Relaxed structures from a DFT study of gaseous n-C5H12; name: pentane

They can include metastable forms and fragments. An ion may have rearranged or come apart. Learned potentials proposed many of the starting structures.

The neutral form of the molecule with SMILES CCCCC (5 C and 12 H atoms, singlet), relaxed in ωB97X-D3(BJ):
17
pbc="F F F"
C 2.541 -0.289 0.245
C 1.263 -0.115 -0.573
C 0.005 -0.013 0.29
C -1.281 0.162 -0.519
C -2.531 0.263 0.352
H 3.431 -0.36 -0.401
H 2.692 0.56 0.931
H 2.498 -1.205 0.858
H 1.152 -0.961 -1.275
H 1.345 0.79 -1.202
H -0.08 -0.917 0.92
H 0.112 0.835 0.993
H -1.385 -0.685 -1.221
H -1.192 1.066 -1.148
H -3.441 0.388 -0.256
H -2.467 1.123 1.04
H -2.661 -0.643 0.967

The cation of the molecule with SMILES CCCCC (5 C and 12 H atoms, charge +1, doublet), relaxed in ωB97X-D3(BJ):
17
pbc="F F F"
C -2.067 -0.179 0.829
C -1.437 -0.054 -0.547
C -0.118 0.608 -0.661
C 1.091 -0.495 0.154
C 2.425 0.124 -0.012
H -1.589 -0.991 1.405
H -1.988 0.757 1.403
H -3.131 -0.44 0.742
H -2.019 0.695 -1.16
H -1.495 -0.98 -1.141
H 0.029 1.525 -0.072
H 0.329 0.653 -1.664
H 0.912 -1.434 -0.387
H 0.649 -0.476 1.16
H 3.106 -0.568 0.538
H 2.522 1.11 0.464
H 2.781 0.145 -1.053

The neutral form of the molecule with SMILES C[CH]CCC (5 C and 11 H atoms, doublet), relaxed in ωB97X-D3(BJ):
16
pbc="F F F"
C 2.301 0.659 0.43
C 1.069 0.226 -0.289
C 0.118 -0.75 0.326
C -1.245 -0.819 -0.372
C -2.041 0.481 -0.268
H 2.794 1.509 -0.068
H 3.05 -0.158 0.495
H 2.078 0.953 1.472
H 0.982 0.426 -1.364
H -0.024 -0.502 1.397
H 0.575 -1.763 0.328
H -1.831 -1.649 0.059
H -1.089 -1.076 -1.435
H -3.011 0.403 -0.783
H -2.239 0.738 0.786
H -1.487 1.323 -0.714

The cation of the molecule with SMILES C[CH]CCC (5 C and 11 H atoms, charge +1, singlet), relaxed in ωB97X-D3(BJ):
16
pbc="F F F"
C 1.971 0.669 -0.683
C 0.842 0.593 0.269
C 0.371 -0.606 0.867
C -0.708 -0.434 -0.32
C -2.123 -0.277 0.225
H 2.83 0.985 -0.057
H 1.835 1.444 -1.45
H 2.221 -0.304 -1.129
H 0.397 1.537 0.614
H -0.131 -0.529 1.836
H 0.981 -1.507 0.741
H -0.531 -1.289 -0.989
H -0.51 0.436 -0.998
H -2.833 -0.163 -0.606
H -2.405 -1.164 0.81
H -2.207 0.609 0.872

The anion of the molecule with SMILES C[CH]CCC (5 C and 11 H atoms, charge -1, singlet), relaxed in ωB97X-D3(BJ):
16
pbc="F F F"
C -2.348 0.722 -0.876
C -1.309 -0.373 -0.689
C -0.05 0.205 -0.07
C 1.051 -0.825 0.203
C 2.307 -0.251 0.864
H -3.324 0.319 -1.212
H -2.569 1.348 0.044
H -2.042 1.458 -1.65
H -1.723 -1.129 0.021
H 0.378 0.985 -0.739
H -0.23 0.757 0.906
H 0.634 -1.627 0.842
H 1.311 -1.311 -0.754
H 2.754 0.543 0.239
H 3.084 -1.021 1.028
H 2.074 0.202 1.844

The neutral form of the molecule with SMILES CC[CH]CC (5 C and 11 H atoms, doublet), relaxed in ωB97X-D3(BJ):
16
pbc="F F F"
C 2.338 0.956 0.342
C 0.905 0.71 0.813
C 0.04 0.047 -0.209
C -1.336 -0.428 0.132
C -1.996 -1.252 -0.973
H 2.835 0.008 0.082
H 2.94 1.453 1.118
H 2.353 1.596 -0.556
H 0.91 0.104 1.74
H 0.447 1.677 1.117
H 0.336 0.095 -1.264
H -1.981 0.445 0.375
H -1.3 -1.013 1.072
H -2.079 -0.668 -1.903
H -1.403 -2.154 -1.198
H -3.009 -1.575 -0.687

The cation of the molecule with SMILES CC[CH]CC (5 C and 11 H atoms, charge +1, singlet), relaxed in ωB97X-D3(BJ):
16
pbc="F F F"
C -1.359 1.613 -0.143
C -1.583 0.09 0.206
C -0.234 -0.29 0.556
C 0.689 -0.976 -0.307
C 2.189 -0.773 -0.11
H -2.351 2.011 -0.4
H -0.695 1.741 -1.009
H -0.971 2.186 0.711
H -1.969 -0.438 -0.677
H -2.275 0.027 1.059
H 0.122 -0.027 1.566
H 0.385 -1.987 0.114
H 0.347 -1.012 -1.354
H 2.494 0.196 -0.532
H 2.467 -0.8 0.954
H 2.745 -1.561 -0.634

The anion of the molecule with SMILES CC[CH]CC (5 C and 11 H atoms, charge -1, singlet), relaxed in ωB97X-D3(BJ):
16
pbc="F F F"
C 2.354 0.975 0.383
C 0.906 0.627 0.747
C 0.19 -0.19 -0.31
C -1.243 -0.465 0.101
C -2.043 -1.259 -0.937
H 2.937 0.052 0.227
H 2.854 1.591 1.157
H 2.386 1.541 -0.566
H 0.918 0.071 1.709
H 0.389 1.603 1.006
H 0.171 0.405 -1.255
H -1.844 0.468 0.335
H -1.258 -1.035 1.056
H -2.062 -0.72 -1.902
H -1.56 -2.233 -1.122
H -3.094 -1.431 -0.628

The neutral form of the molecule with SMILES [CH2]CCCC (5 C and 11 H atoms, doublet), relaxed in ωB97X-D3(BJ):
16
pbc="F F F"
C -2.285 0.183 0.417
C -1.383 -0.924 -0.019
C -0.043 -0.446 -0.589
C 0.845 0.254 0.441
C 2.171 0.739 -0.141
H -2.252 1.155 -0.086
H -3.099 0.002 1.124
H -1.205 -1.617 0.824
H -1.898 -1.539 -0.788
H 0.502 -1.308 -1.013
H -0.234 0.24 -1.435
H 0.293 1.106 0.876
H 1.037 -0.44 1.28
H 2.792 1.235 0.621
H 2.755 -0.1 -0.555
H 2.005 1.461 -0.959

The anion of the molecule with SMILES [CH2]CCCC (5 C and 11 H atoms, charge -1, singlet), relaxed in ωB97X-D3(BJ):
16
pbc="F F F"
C 1.618 -1.115 0.737
C 1.312 0.335 0.365
C -0.096 0.801 0.784
C -1.229 -0.054 0.206
C -1.285 -0.065 -1.323
H 2.709 -1.31 0.642
H 1.108 -1.821 0.042
H 2.032 1.004 0.879
H 1.421 0.605 -0.723
H -0.156 0.746 1.886
H -0.258 1.862 0.49
H -2.201 0.299 0.603
H -1.085 -1.083 0.576
H -0.358 -0.487 -1.742
H -1.403 0.956 -1.732
H -2.13 -0.673 -1.693
